Relaxed point defects in PdC2Na2 (P-3m1)

Each is one defect in a periodic cell, named by the atoms that it adds and removes. Nearby atoms may have rearranged, and its site needn't be the most stable one. Unless it was free, the lattice is the bulk crystal's, which may come from another functional.

One Na vacancy (C24Na23Pd12, charge -1), relaxed in r2SCAN:
59
Lattice="8.879 0 -5.2457 -4.4395 7.6895 -5.2457 4.4395 7.6895 5.2457" pbc="T T T"
C 4.458 7.6 -8.469
C 0.065 7.725 -7.299
C 6.675 3.799 -7.199
C 4.436 7.559 -7.21
C 6.778 11.588 -7.211
Na 2.404 9.082 -7.032
Na 6.475 9.072 -7.029
Na 4.448 5.063 -6.682
Pd 8.79 7.71 -5.308
Pd 0.065 7.752 -5.307
Pd 6.641 3.812 -5.205
Pd 4.407 7.646 -5.218
Pd -4.408 7.683 -5.213
Pd 6.705 11.517 -5.221
Na 4.4 2.544 -3.769
Na -2.183 6.384 -3.77
Na 2.191 6.403 -3.778
Na 6.59 6.4 -3.774
Na 8.898 10.23 -3.773
Na 0.031 10.313 -3.77
Na 4.439 10.255 -3.8
Na 6.696 14.044 -3.772
C -0.001 7.743 -3.315
C 8.834 7.664 -3.314
C 2.187 3.849 -3.22
C 6.569 3.876 -3.215
C 4.397 7.713 -3.225
C 6.662 11.491 -3.228
C 2.259 11.563 -3.22
C 8.883 7.612 -2.054
C -0.06 7.721 -2.054
C 2.184 3.852 -1.958
C 6.556 3.913 -1.956
C 4.421 7.718 -1.964
C 2.262 11.535 -1.958
C 6.646 11.496 -1.966
Na 8.889 4.912 -1.785
Na 2.196 8.961 -1.487
Na 6.681 8.952 -1.488
Na 4.446 12.84 -1.487
Na 2.224 1.308 -1.377
Na -0.024 5.111 -1.375
Na 4.389 5.149 -1.439
Na 11.123 8.95 -1.378
Na 0.052 12.846 -1.44
Pd 8.905 7.596 -0.062
Pd 2.204 3.868 0.031
Pd 6.644 3.895 0.036
Pd 4.443 7.721 0.026
Pd 2.244 11.51 0.033
Pd 6.627 11.512 0.028
Na 6.67 6.438 1.475
Na 2.222 6.451 1.472
Na 4.44 10.252 1.552
C 8.923 7.666 1.931
C 2.293 3.909 2.021
C 4.458 7.716 2.023
C 2.235 11.506 2.029
C 4.471 7.715 3.285

One C vacancy (C23Na24Pd12, charge +2), relaxed in r2SCAN:
59
Lattice="8.879 0 -5.2457 -4.4395 7.6895 -5.2457 4.4395 7.6895 5.2457" pbc="T T T"
Pd 4.438 7.681 -9.789
C 4.447 7.692 -7.902
C 6.688 3.807 -7.223
C -0.039 7.682 -7.223
C 6.673 11.57 -7.223
Na 4.417 4.856 -6.827
Na 1.992 9.13 -6.827
Na 6.913 9.088 -6.825
Pd 4.431 7.698 -6.018
Pd 6.657 3.848 -5.233
Pd -0.002 7.687 -5.232
Pd 6.662 11.532 -5.233
Na 4.378 2.636 -3.812
Na 6.655 6.418 -3.753
Na 8.853 10.173 -3.81
Na 0.089 10.274 -3.815
Na 2.231 6.409 -3.746
Na 4.434 10.246 -3.749
Na 6.419 13.991 -3.65
Na 8.9 2.825 -3.646
Na -2.003 6.255 -3.647
C 4.444 7.69 -3.413
C 2.186 3.864 -3.24
C 6.631 3.882 -3.242
C 0.039 7.699 -3.242
C 8.879 7.661 -3.24
C 6.643 11.503 -3.242
C 2.248 11.551 -3.24
C 4.442 7.693 -2.138
C 2.249 3.832 -1.98
C 6.696 3.913 -1.982
C 0.047 7.623 -1.98
C 8.879 7.721 -1.979
C 2.195 11.515 -1.98
C 6.584 11.531 -1.98
Na 2.219 1.291 -1.478
Na 4.461 5.132 -1.476
Na 2.22 8.962 -1.474
Na 6.65 8.979 -1.48
Na 11.094 8.964 -1.471
Na 0.009 12.811 -1.477
Na 0.058 5.059 -1.414
Na 8.904 5.209 -1.412
Na 4.354 12.796 -1.411
Pd 2.298 3.828 0.018
Pd 6.721 3.894 0.007
Pd 0.023 7.612 0.008
Pd 4.436 7.69 0.03
Pd 8.855 7.76 0.018
Pd 2.161 11.493 0.018
Pd 6.588 11.552 0.007
Na 2.23 6.399 1.503
Na 6.667 6.418 1.499
Na 4.417 10.253 1.498
C 2.29 3.851 2.006
C 8.836 7.758 2.007
C 2.183 11.468 2.007
C 4.443 7.69 2.192
C 4.44 7.691 3.467

One C vacancy (C23Na24Pd12, charge -2), loosely relaxed in r2SCAN:
59
Lattice="8.879 0 -5.2457 -4.4395 7.6895 -5.2457 4.4395 7.6895 5.2457" pbc="T T T"
Pd 4.45 7.662 -9.934
C 4.446 7.687 -7.851
C 6.728 3.756 -7.217
C -0.093 7.673 -7.225
C 6.695 11.61 -7.225
Na 4.459 5.121 -6.909
Na 2.193 8.987 -6.907
Na 6.688 8.984 -6.908
Pd 4.43 7.719 -5.788
Pd 6.661 3.849 -5.231
Pd 0 7.688 -5.232
Pd 6.65 11.539 -5.232
Na 2.316 6.46 -4.017
Na 6.568 6.488 -4.041
Na 4.42 10.173 -4.008
Na 0.02 10.293 -3.75
Na 4.4 2.568 -3.743
Na 8.911 10.22 -3.742
Na 8.861 2.579 -3.568
Na -2.198 6.404 -3.567
Na 6.631 14.1 -3.563
C 4.434 7.711 -3.433
C 2.215 3.861 -3.241
C 6.602 3.942 -3.245
C 0.094 7.7 -3.243
C 8.877 7.681 -3.242
C 2.231 11.539 -3.24
C 6.623 11.462 -3.241
C 4.437 7.697 -2.15
C 2.234 3.823 -1.978
C 6.599 3.922 -1.983
C 0.098 7.691 -1.981
C 8.886 7.701 -1.979
C 2.208 11.533 -1.976
C 6.636 11.458 -1.979
Na 0.057 5.122 -1.486
Na 4.415 5.188 -1.512
Na 8.844 5.153 -1.486
Na 6.619 8.922 -1.526
Na 2.286 8.968 -1.518
Na 4.418 12.771 -1.475
Na 2.12 1.229 -1.212
Na 11.197 8.894 -1.194
Na 0.011 12.899 -1.218
Pd 2.236 3.877 0.014
Pd 6.627 3.874 0.009
Pd 0.057 7.687 0.009
Pd 4.438 7.688 0.006
Pd 8.818 7.695 0.012
Pd 2.236 11.507 0.022
Pd 6.637 11.502 0.011
Na 6.593 6.416 1.536
Na 2.265 6.458 1.549
Na 4.464 10.187 1.529
C 2.25 3.92 2.004
C 8.781 7.691 2.004
C 2.282 11.462 2.013
C 4.443 7.682 2.16
C 4.446 7.668 3.443

One C vacancy (C23Na24Pd12, charge +1, atomic moments summing to 0.6 μB), loosely relaxed in r2SCAN:
59
Lattice="8.879 0 -5.2457 -4.4395 7.6895 -5.2457 4.4395 7.6895 5.2457" pbc="T T T"
Pd 4.454 7.692 -10.076
C 4.433 7.683 -8.184
C 6.697 3.835 -7.224
C -0.052 7.652 -7.223
C 6.654 11.573 -7.225
Na 4.412 4.864 -6.864
Na 1.987 9.087 -6.878
Na 6.883 9.069 -6.891
Pd 4.437 7.692 -6.301
Pd 6.679 3.874 -5.233
Pd 0.021 7.663 -5.231
Pd 2.294 11.543 -5.236
Pd 6.627 11.53 -5.235
Na 4.383 2.637 -3.825
Na 2.321 6.468 -3.81
Na 6.587 6.467 -3.798
Na 4.439 10.145 -3.78
Na 8.841 10.171 -3.834
Na 0.093 10.256 -3.828
Na 8.909 2.709 -3.659
Na -2.093 6.355 -3.654
Na 6.534 14.05 -3.649
C 2.208 3.893 -3.241
C 6.645 3.897 -3.243
C 0.075 7.68 -3.238
C 8.849 7.663 -3.238
C 2.261 11.515 -3.239
C 6.614 11.491 -3.245
C 4.453 7.685 -3.12
C 2.267 3.839 -1.981
C 6.694 3.891 -1.981
C 0.065 7.638 -1.976
C 8.866 7.715 -1.977
C 2.192 11.509 -1.979
C 6.583 11.509 -1.982
C 4.444 7.694 -1.855
Na 0.08 5.102 -1.457
Na 4.373 12.775 -1.46
Na 2.224 1.275 -1.419
Na 4.476 5.157 -1.428
Na 8.873 5.201 -1.446
Na 2.237 8.952 -1.427
Na 6.632 8.966 -1.427
Na 11.084 8.971 -1.424
Na -0.012 12.81 -1.437
Pd 2.294 3.846 0.017
Pd 0.013 7.648 0.014
Pd 8.847 7.746 0.019
Pd 2.175 11.524 0.019
Pd 6.59 11.56 0.008
Pd 4.428 7.697 0.215
Na 2.201 6.398 1.533
Na 6.664 6.392 1.532
Na 4.423 10.288 1.548
C 2.281 3.852 2.006
C 8.831 7.734 2.008
C 2.179 11.509 2.007
C 4.433 7.696 2.275
C 4.431 7.697 3.545

One C vacancy (C23Na24Pd12, charge -1, atomic moments summing to 0.8 μB), relaxed in r2SCAN:
59
Lattice="8.879 0 -5.2457 -4.4395 7.6895 -5.2457 4.4395 7.6895 5.2457" pbc="T T T"
Pd 4.444 7.681 -9.935
C 4.437 7.692 -7.855
C 6.695 3.803 -7.222
C -0.071 7.675 -7.223
C 6.687 11.595 -7.223
Na 4.424 5.061 -6.875
Na 2.145 8.999 -6.868
Na 6.729 9.007 -6.869
Pd 4.442 7.694 -5.789
Pd 6.662 3.842 -5.234
Pd 0.002 7.688 -5.234
Pd 6.655 11.536 -5.233
Na 6.616 6.456 -3.955
Na 2.287 6.431 -3.946
Na 4.433 10.181 -3.939
Na 4.387 2.577 -3.76
Na 8.892 10.215 -3.763
Na 0.035 10.297 -3.763
Na 8.892 2.628 -3.593
Na -2.15 6.387 -3.6
Na 6.595 14.063 -3.611
C 4.442 7.692 -3.415
C 2.208 3.86 -3.242
C 6.626 3.894 -3.246
C 0.073 7.705 -3.245
C 8.876 7.682 -3.242
C 2.238 11.536 -3.242
C 6.629 11.474 -3.244
C 4.439 7.69 -2.138
C 2.238 3.829 -1.979
C 6.64 3.88 -1.982
C 0.072 7.684 -1.982
C 8.883 7.703 -1.979
C 2.201 11.537 -1.979
C 6.623 11.473 -1.981
Na 0.066 5.113 -1.463
Na 4.435 5.156 -1.503
Na 8.861 5.17 -1.456
Na 6.637 8.941 -1.504
Na 2.264 8.976 -1.505
Na 4.401 12.77 -1.456
Na 2.151 1.263 -1.281
Na 11.139 8.925 -1.275
Na 0.004 12.887 -1.288
Pd 2.25 3.87 0.015
Pd 6.662 3.853 0.006
Pd 0.039 7.679 0.007
Pd 4.445 7.687 0.009
Pd 8.842 7.703 0.016
Pd 2.213 11.518 0.018
Pd 6.631 11.511 0.009
Na 2.24 6.436 1.519
Na 6.624 6.41 1.518
Na 4.443 10.229 1.52
C 2.257 3.905 2.005
C 8.81 7.699 2.005
C 2.239 11.505 2.006
C 4.438 7.694 2.155
C 4.434 7.692 3.433

One interstitial Na atom (C24Na25Pd12, charge +1), relaxed in r2SCAN:
61
Lattice="8.879 0 -5.2457 -4.4395 7.6895 -5.2457 4.4395 7.6895 5.2457" pbc="T T T"
C 4.499 7.752 -8.514
C 6.61 3.829 -7.276
C 4.466 7.746 -7.25
C 6.699 11.484 -7.251
C 0.006 7.708 -7.246
Na 4.382 5.159 -6.726
Na 2.187 9.017 -6.689
Na 6.66 8.969 -6.239
Pd 6.558 3.919 -5.285
Pd -0.051 7.714 -5.256
Pd 4.374 7.698 -5.256
Pd 6.696 11.584 -5.256
Na -2.22 8.972 -3.926
Na 4.426 2.605 -3.838
Na 2.164 6.399 -3.751
Na 6.671 14.158 -3.754
Na 8.648 2.696 -3.735
Na -2.22 6.146 -3.739
Na 6.637 6.451 -3.715
Na 8.859 10.217 -3.715
Na 4.482 10.256 -3.717
Na 0.228 10.385 -3.736
C 2.185 3.847 -3.269
C 6.561 3.933 -3.286
C -0.082 7.716 -3.263
C 4.383 7.679 -3.266
C 8.921 7.652 -3.261
C 2.339 11.582 -3.287
C 6.674 11.597 -3.268
C 2.203 3.842 -2.007
C 6.675 3.898 -2.03
C -0.057 7.682 -2
C 4.437 7.665 -2.005
C 8.906 7.696 -1.999
C 2.261 11.495 -2.03
C 6.645 11.552 -2.007
Na 2.223 1.285 -1.833
Na 4.448 5.099 -1.515
Na 8.938 5.162 -1.475
Na 2.224 8.905 -1.476
Na 11.123 8.993 -1.514
Na 4.414 12.825 -1.514
Na -0.022 5.077 -1.444
Na 6.66 8.972 -1.444
Na 0.057 12.823 -1.443
Pd 0.04 0.035 -0.013
Pd 2.223 3.79 -0.015
Pd 6.767 3.904 -0.039
Pd 0.027 7.634 -0.005
Pd 4.452 7.658 -0.012
Pd 8.899 7.725 -0.008
Pd 2.213 11.417 -0.039
Pd 6.624 11.54 -0.016
Na 6.689 6.413 1.413
Na 4.429 10.231 1.413
Na 2.263 6.373 1.495
C 2.237 3.769 1.977
C 4.464 7.668 1.981
C 8.889 7.73 1.984
C 2.197 11.412 1.959
C 4.458 7.677 3.243

One interstitial Pd atom (C24Na24Pd13, charge +2, atomic moments summing to 1.7 μB), relaxed in r2SCAN:
61
Lattice="8.879 0 -5.2457 -4.4395 7.6895 -5.2457 4.4395 7.6895 5.2457" pbc="T T T"
C 4.702 7.903 -8.544
C 0.047 7.731 -7.297
C 4.481 7.792 -7.293
C 6.614 3.793 -7.249
C 6.721 11.581 -7.194
Na 4.4 5.119 -6.659
Na 2.174 9.108 -6.691
Na 6.656 9.08 -6.417
Pd 6.58 3.881 -5.258
Pd 4.347 7.71 -5.317
Pd -0.079 7.803 -5.303
Pd 2.169 3.886 -5.193
Pd 6.719 11.695 -5.201
Pd -2.201 8.765 -4.011
Na 4.419 2.589 -3.832
Na -2.229 6.057 -3.688
Na 2.08 6.444 -3.717
Na 6.617 6.449 -3.745
Na 8.838 10.222 -3.742
Na 4.485 10.298 -3.739
Na 6.767 14.249 -3.664
Na 8.708 2.736 -3.647
Na 0.189 10.409 -3.636
C 6.561 3.925 -3.262
C 8.914 7.642 -3.32
C 4.349 7.689 -3.32
C -0.267 7.848 -3.297
C 2.327 11.597 -3.26
C 2.165 3.829 -3.201
C 6.686 11.657 -3.207
C 4.418 7.644 -2.059
C 8.899 7.697 -2.058
C 6.66 3.927 -2.003
C -0.08 7.692 -2.045
C 2.27 11.487 -2.003
C 2.188 3.71 -1.942
C 6.641 11.588 -1.946
Na 2.235 1.202 -1.795
Na 4.4 5.056 -1.555
Na 11.109 8.995 -1.579
Na 2.252 8.923 -1.468
Na 4.401 12.838 -1.545
Na -0.016 4.987 -1.417
Na 8.906 5.169 -1.44
Na 6.649 8.999 -1.43
Na 0.127 12.85 -1.433
Pd 0.11 0.142 -0.061
Pd 0.023 7.6 -0.073
Pd 4.439 7.597 -0.062
Pd 8.925 7.724 -0.058
Pd 6.73 3.921 -0.011
Pd 2.227 11.375 -0.014
Pd 2.217 3.558 0.06
Na 6.703 6.414 1.361
Na 4.43 10.184 1.422
Na 2.251 6.284 1.555
C 4.449 7.627 1.931
C 8.916 7.73 1.932
C 2.201 11.355 1.986
C 2.242 3.681 2.051
C 4.446 7.686 3.193

One interstitial Pd atom (C24Na24Pd13, charge +1, atomic moments summing to 0.9 μB), loosely relaxed in r2SCAN:
61
Lattice="8.879 0 -5.2457 -4.4395 7.6895 -5.2457 4.4395 7.6895 5.2457" pbc="T T T"
C 4.714 7.866 -8.553
C 6.626 3.781 -7.251
C 0.055 7.719 -7.296
C 4.466 7.763 -7.305
C 6.708 11.604 -7.181
Na 4.406 5.114 -6.664
Na 2.173 9.094 -6.687
Na 6.661 9.083 -6.431
Pd 6.578 3.853 -5.259
Pd 4.326 7.707 -5.329
Pd -0.07 7.772 -5.306
Pd 2.17 3.89 -5.19
Pd 6.713 11.697 -5.187
Pd -2.215 8.684 -3.991
Na 4.409 2.595 -3.813
Na 8.741 2.713 -3.688
Na -2.196 6.043 -3.668
Na 2.081 6.439 -3.738
Na 6.607 6.443 -3.749
Na 8.83 10.219 -3.745
Na 4.485 10.295 -3.749
Na 0.149 10.401 -3.68
Na 6.761 14.239 -3.704
C 6.578 3.914 -3.265
C 8.896 7.648 -3.317
C 4.35 7.697 -3.332
C -0.272 7.847 -3.294
C 2.314 11.591 -3.261
C 2.175 3.859 -3.194
C 6.682 11.653 -3.198
C 4.422 7.663 -2.071
C 8.882 7.703 -2.055
C 6.663 3.926 -2.005
C -0.063 7.695 -2.044
C 2.265 11.484 -2.004
C 2.199 3.77 -1.934
C 6.64 11.587 -1.937
Na 2.237 1.247 -1.713
Na 11.113 8.96 -1.567
Na 4.389 5.075 -1.5
Na 8.913 5.175 -1.462
Na 2.232 8.918 -1.497
Na 4.407 12.839 -1.521
Na 0.012 5.006 -1.36
Na 6.651 9.007 -1.43
Na 0.099 12.834 -1.436
Pd 0.102 0.084 -0.076
Pd 0.042 7.617 -0.069
Pd 4.445 7.64 -0.074
Pd 8.914 7.719 -0.057
Pd 6.729 3.921 -0.012
Pd 2.227 11.355 -0.015
Pd 2.228 3.651 0.065
Na 6.694 6.428 1.388
Na 4.455 10.193 1.447
Na 2.253 6.297 1.481
C 4.446 7.64 1.917
C 8.924 7.728 1.932
C 2.208 11.336 1.985
C 2.238 3.736 2.059
C 4.439 7.672 3.18

One interstitial C atom (C25Na24Pd12, charge +2), relaxed in r2SCAN:
61
Lattice="8.879 0 -5.2457 -4.4395 7.6895 -5.2457 4.4395 7.6895 5.2457" pbc="T T T"
C 4.541 7.77 -8.488
C 6.678 3.864 -7.217
C 4.405 7.708 -7.235
C -0.124 7.764 -7.216
C 6.698 11.552 -7.239
Na 4.415 5.092 -6.658
Na 2.108 8.958 -6.635
Na 6.658 8.974 -6.645
Pd 2.159 3.881 -5.215
Pd 6.706 3.914 -5.227
Pd 4.343 7.667 -5.242
Pd -0.571 8.019 -5.23
C -2.241 8.964 -5.196
Pd 2.261 11.469 -5.227
Pd 6.68 11.622 -5.243
Na 4.555 2.655 -3.874
Na 2.113 6.453 -3.712
Na 6.655 6.463 -3.739
Na 4.49 10.232 -3.742
Na 8.847 10.225 -3.739
Na 6.748 14.165 -3.736
Na 8.783 2.622 -3.425
Na -2.226 6.3 -3.417
Na 0.126 10.314 -3.417
C 2.194 3.837 -3.228
C 6.667 3.916 -3.231
C 4.381 7.663 -3.24
C 8.94 7.658 -3.239
C -0.137 7.767 -3.242
C 2.285 11.506 -3.231
C 6.662 11.598 -3.239
Na 2.205 1.275 -2.573
C 2.249 3.714 -1.972
C 6.675 3.825 -1.972
C 4.436 7.637 -1.978
C -0.002 7.656 -1.991
C 8.918 7.708 -1.977
C 2.21 11.54 -1.971
C 6.626 11.575 -1.976
Na 4.453 5.069 -1.509
Na 6.658 8.985 -1.459
Na 11.141 9.007 -1.507
Na 4.381 12.861 -1.522
Na 0.079 5.031 -1.379
Na 8.858 5.175 -1.403
Na 2.279 8.968 -1.403
Na 0.047 12.921 -1.378
Pd 0.534 0.332 0.012
Pd 2.247 3.195 0.011
Pd 0.07 7.632 0.001
Pd 4.437 7.625 0.029
Pd 8.921 7.734 0.031
Pd 2.15 11.554 0.02
Na 6.679 6.27 1.352
Na 4.303 10.304 1.352
Na 2.235 6.292 1.544
C 2.247 3.685 2.003
C 4.454 7.668 2.015
C 8.886 7.722 2.021
C 2.165 11.515 2.014
C 4.526 7.752 3.273

One interstitial C atom (C25Na24Pd12, charge +1, atomic moments summing to 0.5 μB), relaxed in r2SCAN:
61
Lattice="8.879 0 -5.2457 -4.4395 7.6895 -5.2457 4.4395 7.6895 5.2457" pbc="T T T"
C 4.544 7.768 -8.489
C 6.663 3.861 -7.218
C -0.099 7.744 -7.218
C 4.425 7.715 -7.232
C 6.683 11.556 -7.231
Na 4.407 5.101 -6.66
Na 6.665 8.98 -6.665
Na 2.101 8.937 -6.613
Pd 2.162 3.863 -5.217
Pd 6.693 3.892 -5.228
Pd 4.37 7.675 -5.238
Pd -0.566 8.016 -5.239
C -2.237 8.995 -5.185
Pd 2.252 11.457 -5.228
Pd 6.681 11.623 -5.235
Na 4.545 2.649 -3.868
Na 2.106 6.454 -3.752
Na 6.762 14.181 -3.76
Na 6.647 6.462 -3.743
Na 4.489 10.244 -3.744
Na 8.841 10.219 -3.738
Na 8.791 2.621 -3.455
Na -2.216 6.311 -3.461
Na 0.094 10.306 -3.452
C -0.108 7.745 -3.251
C 2.195 3.835 -3.229
C 6.66 3.909 -3.233
C 4.384 7.667 -3.238
C 8.935 7.657 -3.243
C 2.268 11.505 -3.233
C 6.663 11.596 -3.236
Na 2.22 1.282 -2.527
C 2.239 3.726 -1.971
C 6.669 3.825 -1.973
C 4.435 7.641 -1.975
C 0.01 7.651 -1.996
C 8.921 7.713 -1.98
C 2.191 11.538 -1.973
C 6.62 11.563 -1.973
Na 4.428 5.054 -1.475
Na 11.169 8.989 -1.475
Na 4.385 12.876 -1.476
Na 0.092 5.025 -1.362
Na 8.865 5.173 -1.404
Na 2.268 8.962 -1.415
Na 6.654 8.97 -1.447
Na 0.028 12.946 -1.358
Pd 0.529 0.335 0.015
Pd 2.243 3.232 0.017
Pd 0.057 7.624 0.002
Pd 4.457 7.633 0.027
Pd 8.921 7.725 0.023
Pd 2.138 11.53 0.018
Na 6.685 6.279 1.36
Na 4.306 10.303 1.368
Na 2.247 6.292 1.506
C 2.241 3.718 2.006
C 4.471 7.684 2.015
C 8.888 7.718 2.014
C 2.155 11.514 2.012
C 4.537 7.756 3.276

One interstitial C atom (C25Na24Pd12, charge -1, atomic moments summing to 0.5 μB), loosely relaxed in r2SCAN:
61
Lattice="8.879 0 -5.2457 -4.4395 7.6895 -5.2457 4.4395 7.6895 5.2457" pbc="T T T"
C 4.552 7.754 -8.496
C 6.648 3.847 -7.216
C -0.074 7.705 -7.212
C 4.437 7.721 -7.235
C 6.665 11.575 -7.243
Na 4.402 5.11 -6.673
Na 6.663 8.988 -6.711
Na 2.085 8.926 -6.577
Pd 6.679 3.879 -5.227
Pd 4.389 7.691 -5.238
Pd -3.852 8.024 -5.231
Pd -0.52 7.974 -5.235
C -2.159 9.001 -5.158
Pd 2.236 11.479 -5.225
Pd 6.694 11.606 -5.243
Na 4.537 2.635 -3.857
Na 2.099 6.431 -3.795
Na 4.472 10.269 -3.761
Na 6.772 14.195 -3.779
Na 6.636 6.437 -3.744
Na 8.843 10.218 -3.747
Na 8.792 2.622 -3.52
Na -2.178 6.299 -3.531
Na 0.053 10.305 -3.524
C 2.195 3.823 -3.242
C 6.646 3.897 -3.231
C -0.07 7.704 -3.249
C 4.402 7.678 -3.24
C 8.898 7.665 -3.247
C 2.241 11.498 -3.231
C 6.662 11.58 -3.245
Na 2.252 1.297 -2.426
C 2.194 3.766 -1.976
C 6.649 3.832 -1.969
C -0.003 7.656 -1.986
C 4.443 7.66 -1.974
C 8.902 7.718 -1.982
C 2.178 11.524 -1.969
C 6.618 11.541 -1.981
Na 4.375 5.048 -1.421
Na 8.864 5.167 -1.409
Na 2.247 8.947 -1.431
Na 6.661 8.965 -1.441
Na 11.196 8.959 -1.422
Na 4.382 12.879 -1.399
Na 0.084 5.042 -1.31
Na 0.022 12.969 -1.343
Pd 2.221 3.245 0.005
Pd 0.03 7.654 0.007
Pd 4.471 7.663 0.024
Pd 8.924 7.729 0.018
Pd 2.15 11.526 0.021
Pd 6.617 11.52 0.015
Na 2.232 6.301 1.449
Na 6.703 6.281 1.393
Na 4.324 10.309 1.409
C 2.203 3.788 1.985
C 4.495 7.701 2.013
C 8.884 7.704 2.014
C 2.15 11.499 2.013
C 4.553 7.769 3.279

Na in place of one Pd atom (C24Na25Pd11, charge +1), loosely relaxed in r2SCAN:
60
Lattice="8.879 0 -5.2457 -4.4395 7.6895 -5.2457 4.4395 7.6895 5.2457" pbc="T T T"
C 4.436 7.55 -8.477
C 6.692 3.848 -7.231
C -0.023 7.682 -7.231
C 4.464 7.703 -7.228
C 6.693 11.638 -7.22
Na 2.192 9.029 -6.65
Na 4.459 5.107 -6.638
Na 6.689 9.122 -6.615
Pd 6.733 3.808 -5.239
Pd 2.179 3.852 -5.229
Pd -0.006 7.614 -5.241
Pd 8.813 7.71 -5.244
Pd 4.47 7.772 -5.242
Pd 6.739 11.714 -5.23
Na 0.02 10.102 -3.889
Na 4.447 2.621 -3.75
Na 2.256 6.415 -3.764
Na 6.65 6.396 -3.751
Na 4.474 10.345 -3.769
Na 8.898 2.421 -3.732
Na 8.856 10.261 -3.712
Na -2.112 6.438 -3.294
C 4.448 7.753 -3.258
Na 6.532 14.153 -3.335
C 2.198 3.825 -3.233
C 6.718 3.835 -3.245
C 0.042 7.651 -3.247
C 8.83 7.731 -3.246
C 2.196 11.575 -3.242
C 6.707 11.646 -3.239
Na -0.005 12.751 -2.626
C 2.246 3.784 -1.972
C 6.673 3.871 -1.984
C -0.013 7.686 -1.986
C 4.424 7.716 -1.999
C 8.918 7.744 -1.986
C 2.146 11.6 -1.98
C 6.648 11.586 -1.978
Na 2.155 1.208 -1.529
Na 4.433 5.139 -1.483
Na 8.886 5.166 -1.474
Na 11.208 8.932 -1.475
Na 2.19 9.029 -1.48
Na 6.662 8.989 -1.48
Na 0.086 5.095 -1.41
Na 4.353 12.774 -1.373
Pd 2.251 3.785 0.025
Pd 6.641 3.885 0.014
Pd 4.414 7.703 -0.007
Pd 8.949 7.767 0.007
Pd 2.083 11.634 0.011
Na 0.007 13.884 -0.005
Na 2.079 6.459 1.399
Na 6.778 6.503 1.373
Na 4.36 10.301 1.44
C 2.225 3.834 2.012
C 4.423 7.67 1.977
C 8.882 7.78 2.002
C 2.147 11.598 2.002
C 4.441 7.574 3.232

Na in place of one C atom (C23Na25Pd12, charge +1, atomic moments summing to 1.1 μB), loosely relaxed in r2SCAN:
60
Lattice="8.879 0 -5.2457 -4.4395 7.6895 -5.2457 4.4395 7.6895 5.2457" pbc="T T T"
Pd 4.467 7.679 -10.222
C 4.403 7.691 -8.249
C 6.724 3.781 -7.199
C -0.009 7.703 -7.182
C 6.726 11.538 -7.231
Na 4.444 4.835 -6.797
Na 6.861 8.986 -6.825
Pd 4.41 7.667 -6.337
Na 2.015 9.106 -6.225
Pd 6.712 3.782 -5.206
Pd -0.063 7.646 -5.186
Pd 6.655 11.439 -5.242
Na 6.577 6.437 -3.879
Na 6.693 1.281 -3.827
Na 2.301 6.466 -3.803
Na 4.429 10.118 -3.808
Na 8.856 10.15 -3.847
Na 4.224 2.717 -3.728
Na 0.112 10.276 -3.685
Na 9.134 2.697 -3.565
Na -2.234 6.333 -3.579
Na 6.654 13.825 -3.56
C 6.68 3.815 -3.213
C 2.149 3.943 -3.244
C 0.007 7.647 -3.2
C 8.894 7.623 -3.203
C 4.449 7.654 -3.225
C 6.616 11.365 -3.246
C 2.28 11.592 -3.21
C 2.288 3.877 -1.99
C 4.468 7.694 -1.96
C 2.2 11.51 -1.953
C 6.581 11.464 -1.988
C 6.711 3.86 -1.95
C 0.074 7.613 -1.94
C 8.908 7.693 -1.942
Na 11.137 8.932 -1.733
Na 0.083 5.066 -1.473
Na 6.676 8.951 -1.465
Na 4.354 12.776 -1.453
Na 4.515 5.187 -1.439
Na 8.937 5.192 -1.442
Na 2.263 8.932 -1.396
Na 0.004 12.834 -1.391
Na 2.196 1.312 -1.329
Pd 2.383 3.873 0.007
Pd 6.751 3.953 0.044
Pd 2.175 11.478 0.043
Pd 6.53 11.587 0
Pd 0.055 7.596 0.05
Pd 4.468 7.717 0.103
Pd 8.938 7.76 0.053
Na 2.282 6.38 1.488
Na 4.452 10.263 1.489
Na 6.696 6.478 1.595
C 2.388 3.889 2.003
C 8.933 7.763 2.048
C 2.208 11.454 2.033
C 4.471 7.707 2.161
C 4.477 7.688 3.431

Na in place of one C atom (C23Na25Pd12, charge +3), loosely relaxed in r2SCAN:
60
Lattice="8.879 0 -5.2457 -4.4395 7.6895 -5.2457 4.4395 7.6895 5.2457" pbc="T T T"
Pd 4.519 7.622 -10.086
C 4.484 7.621 -8.232
C 6.72 3.815 -7.221
C 0.044 7.705 -7.219
C 6.692 11.532 -7.24
Na 4.409 4.681 -6.872
Na 6.987 9.069 -6.893
Pd 4.506 7.604 -6.405
Na 2.002 9.136 -6.32
Pd 2.099 3.951 -5.251
Pd 6.604 11.433 -5.251
Pd 6.715 3.846 -5.232
Pd -0.007 7.631 -5.223
Pd 2.363 11.613 -5.219
Na 6.66 1.337 -4.048
Na 8.77 10.116 -3.912
Na 0.166 10.255 -3.753
Na 4.24 2.786 -3.704
Na 6.608 6.434 -3.688
Na 2.309 6.458 -3.662
Na 4.412 10.138 -3.659
Na 9.077 2.928 -3.626
Na -2.016 6.21 -3.586
Na 6.401 13.794 -3.603
C 6.594 11.384 -3.252
C 6.686 3.83 -3.235
C 2.153 3.958 -3.244
C 0.037 7.644 -3.234
C 8.871 7.622 -3.234
C 2.287 11.587 -3.224
C 4.461 7.665 -3.036
C 2.311 3.87 -1.995
C 6.749 3.858 -1.971
C 0.063 7.57 -1.973
C 8.862 7.722 -1.976
C 2.184 11.491 -1.97
C 6.537 11.509 -1.995
Na 11.074 8.96 -1.931
C 4.454 7.702 -1.773
Na -0.01 12.763 -1.504
Na 2.264 1.321 -1.443
Na 0.125 5.031 -1.427
Na 4.543 5.194 -1.37
Na 8.941 5.235 -1.391
Na 2.232 8.917 -1.374
Na 6.632 9.002 -1.423
Na 4.303 12.767 -1.394
Pd 2.428 3.837 0.003
Pd 0.016 7.555 0.015
Pd 8.888 7.808 0.02
Pd 2.125 11.444 0.03
Pd 4.454 7.721 0.285
Na 2.217 6.324 1.466
Na 4.456 10.339 1.487
Na 6.739 6.451 1.576
C 2.418 3.84 1.998
C 8.941 7.821 2.011
C 2.156 11.428 2.015
C 4.46 7.704 2.294
C 4.477 7.678 3.564
